Relaxed structures from a DFT study of S on Se's site at the intrinsic stacking fault on (111) in ZnSe (F-43m)

They can include metastable forms and reference structures, such as a clean host or a free molecule. Learned potentials proposed many of the starting structures, and made any amorphous part.

A guest at one site (SSe95Zn96), relaxed in r2SCAN:
192
Lattice="12.0207 -6.9402 0 0 13.8803 0 0 0 26.1967" pbc="T T T"
Se 6.007 -3.468 2.437
Se 10.017 -3.469 2.438
Se 0.013 0.008 2.416
Se 3.995 0.008 2.415
Se 8.011 0.003 2.437
Se 2.004 3.456 2.416
Se 6.011 3.471 2.438
Se 10.021 3.472 2.437
Se 0 6.937 2.437
Se 4.008 6.937 2.437
Se 8.017 6.943 2.437
Se 2.004 10.411 2.438
Zn 6 -1.15 3.241
Zn 2.004 5.771 3.241
Zn 10.028 5.79 3.241
Zn 8.013 -4.623 3.255
Zn 2.004 -1.154 3.254
Zn 10.014 -1.156 3.255
Zn 0.002 2.313 3.254
Zn 4.005 2.313 3.254
Zn 8.015 2.317 3.255
Zn 6.014 5.784 3.255
Zn 0.002 9.251 3.255
Zn 4.005 9.251 3.255
Se 8.013 -4.625 5.709
Se 2.004 -1.156 5.708
Se 6.006 -1.154 5.699
Se 10.016 -1.156 5.71
Se 0.001 2.314 5.708
Se 4.007 2.314 5.708
Se 8.015 2.315 5.71
Se 2.004 5.778 5.699
Se 6.012 5.784 5.709
Se 10.022 5.787 5.699
Se 0.001 9.252 5.71
Se 4.007 9.252 5.71
Zn 10.017 -5.783 6.526
Zn 4.007 -2.313 6.526
Zn 8.009 -2.31 6.524
Zn 2.004 1.157 6.527
Zn 6.011 1.157 6.526
Zn 10.018 1.157 6.529
Zn 0 4.627 6.526
Zn 4.007 4.627 6.526
Zn 8.019 4.63 6.524
Zn 2.004 8.092 6.524
Zn 6.011 8.097 6.529
Zn 0 11.567 6.526
Se 10.017 -5.783 8.98
Se 4.007 -2.313 8.98
Se 8.012 -2.312 8.979
Se 2.004 1.157 8.982
Se 6.011 1.157 8.98
Se 10.017 1.157 8.983
Se 0 4.627 8.98
Se 4.007 4.627 8.98
Se 8.016 4.628 8.979
Se 2.004 8.095 8.979
Se 6.011 8.097 8.983
Se 0 11.567 8.98
Zn 6.01 -3.469 9.806
Zn 10.016 -3.469 9.803
Zn 0 0 9.805
Zn 4.007 0 9.805
Zn 8.014 0 9.806
Zn 2.004 3.471 9.805
Zn 6.012 3.471 9.803
Zn 10.018 3.471 9.806
Zn 0.001 6.94 9.806
Zn 4.007 6.94 9.806
Zn 8.014 6.94 9.806
Zn 2.004 10.409 9.803
Se 6.011 -3.469 12.266
Se 10.017 -3.47 12.264
Se 0 0 12.266
Se 4.007 0 12.266
Se 8.013 0 12.266
Se 2.003 3.47 12.266
Se 6.01 3.47 12.264
Se 10.017 3.471 12.266
Se 0.001 6.94 12.266
Se 4.006 6.94 12.266
Se 8.014 6.94 12.266
Se 2.003 10.411 12.264
Zn 10.018 -5.783 13.092
Zn 4.006 -2.313 13.092
Zn 8.015 -2.314 13.093
Zn 2.003 1.157 13.092
Zn 6.01 1.157 13.092
Zn 10.017 1.157 13.091
Zn 0 4.627 13.092
Zn 4.007 4.627 13.092
Zn 8.013 4.627 13.093
Zn 2.003 8.098 13.093
Zn 6.01 8.097 13.091
Zn 0.001 11.567 13.092
Se 10.017 1.157 15.55
Se 10.018 -5.783 15.552
Se 4.007 -2.312 15.552
Se 8.017 -2.315 15.553
Se 2.003 1.157 15.552
Se 6.01 1.157 15.552
Se 0.001 4.627 15.552
Se 4.006 4.627 15.552
Se 8.011 4.626 15.553
Se 2.003 8.101 15.553
Se 6.01 8.097 15.55
Se 0 11.568 15.552
Zn 6.011 -3.47 16.371
Zn 10.02 -3.471 16.378
Zn 0.001 0.001 16.374
Zn 4.006 0.001 16.373
Zn 8.014 0 16.371
Zn 2.003 3.47 16.374
Zn 6.007 3.469 16.377
Zn 10.016 3.471 16.371
Zn 0 6.941 16.371
Zn 4.007 6.941 16.371
Zn 8.013 6.94 16.371
Zn 2.003 10.414 16.377
Se 6.012 -3.47 18.824
Se 10.024 -3.474 18.833
Se 0 0.001 18.828
Se 4.007 0.001 18.828
Se 8.015 -0.001 18.824
Se 2.003 3.47 18.828
Se 6.003 3.467 18.833
Se 10.016 3.47 18.824
Se 0 6.942 18.824
Se 4.006 6.942 18.824
Se 8.013 6.939 18.824
Se 2.003 10.419 18.833
Zn 8.015 -4.627 19.643
Zn 6.012 -1.157 19.643
Zn 10.019 -1.157 19.643
Zn 8.012 2.313 19.643
Zn 2.003 5.785 19.643
Zn 6.009 5.783 19.643
Zn 10.016 5.783 19.643
Zn 0 9.256 19.643
Zn 4.007 9.256 19.643
Zn 2.004 -1.147 19.658
Zn 0.008 2.309 19.658
Zn 3.999 2.309 19.658
Se 8.015 -4.627 22.097
Se 6.01 -1.156 22.096
Se 10.019 -1.156 22.097
Se 2.004 -1.139 22.117
Se 0.015 2.306 22.117
Se 3.992 2.306 22.117
Se 8.013 2.313 22.097
Se 2.004 5.783 22.096
Se 6.009 5.784 22.097
Se 10.018 5.785 22.096
Se 0 9.256 22.097
Se 4.007 9.256 22.097
Zn 10.019 -5.781 22.914
Zn 4.005 -2.312 22.915
Zn 8.013 -2.312 22.912
Zn 6.009 1.159 22.914
Zn 10.017 1.158 22.916
Zn 0 4.625 22.914
Zn 4.008 4.625 22.915
Zn 8.015 4.628 22.912
Zn 2.004 8.097 22.912
Zn 6.01 8.097 22.916
Zn 0.003 11.568 22.914
Zn 2.004 1.157 23.005
Se 10.043 -5.783 25.367
Se 3.995 -2.291 25.367
Se 8.012 -2.311 25.366
S 2.003 1.157 25.366
Se 5.986 1.157 25.367
Se 10.018 1.157 25.37
Se 0.013 4.606 25.367
Se 3.994 4.606 25.367
Se 8.017 4.629 25.366
Se 2.004 8.094 25.366
Se 6.011 8.097 25.369
Se 0.012 11.59 25.367
Zn 6 -3.46 26.18
Zn 10.017 -3.469 26.18
Zn 0.074 0.043 26.151
Zn 3.933 0.043 26.151
Zn 8.001 0.005 26.18
Zn 2.004 3.385 26.151
Zn 6.012 3.471 26.18
Zn 10.028 3.48 26.181
Zn 0.003 6.927 26.18
Zn 4.004 6.927 26.18
Zn 8.028 6.945 26.181
Zn 2.004 10.41 26.179
